Relaxed crystal structures

Ba2InAlO5 (P63/mmc), relaxed in r2SCAN:
{"group": "P6_3/mmc", "cell": {"a": 5.86, "c": 19.765}, "sites": [["Ba", "2a", 0, 0, 0], ["Ba", "2c", "1/3", "2/3", 0.25], ["Ba", "4f", "1/3", "2/3", 0.6057], ["In", "4f", "1/3", "2/3", 0.0667], ["Al", "4e", 0, 0, 0.1631], ["O", "2b", 0, 0, 0.25], ["O", "6g", 0.5, 0, 0], ["O", "12k", 0.1633, 0.3266, 0.1338]]}

Zn2In2O5 (R3m), relaxed in r2SCAN:
{"group": "R3m", "cell": {"a": 3.433, "c": 34.108}, "sites": [["Zn", "3a", 0, 0, 0], ["Zn", "3a", 0, 0, 0.1592], ["In", "3a", 0, 0, 0.4132], ["In", "3a", 0, 0, 0.5793], ["O", "3a", 0, 0, 0.0805], ["O", "3a", 0, 0, 0.2165], ["O", "3a", 0, 0, 0.3495], ["O", "3a", 0, 0, 0.4772], ["O", "3a", 0, 0, 0.9429]]}

Ca2In2O5 (Ima2), relaxed in r2SCAN:
{"group": "Ima2", "cell": {"a": 15.039, "b": 5.889, "c": 5.76}, "sites": [["Ca", "8c", 0.1103, 0.0164, 0], ["In", "4a", 0, 0, 0.4731], ["In", "4b", 0.25, 0.547, 0.0196], ["O", "4b", 0.25, 0.619, 0.38], ["O", "8c", 0.0335, 0.7393, 0.2293], ["O", "8c", 0.1395, 0.1137, 0.4018]]}
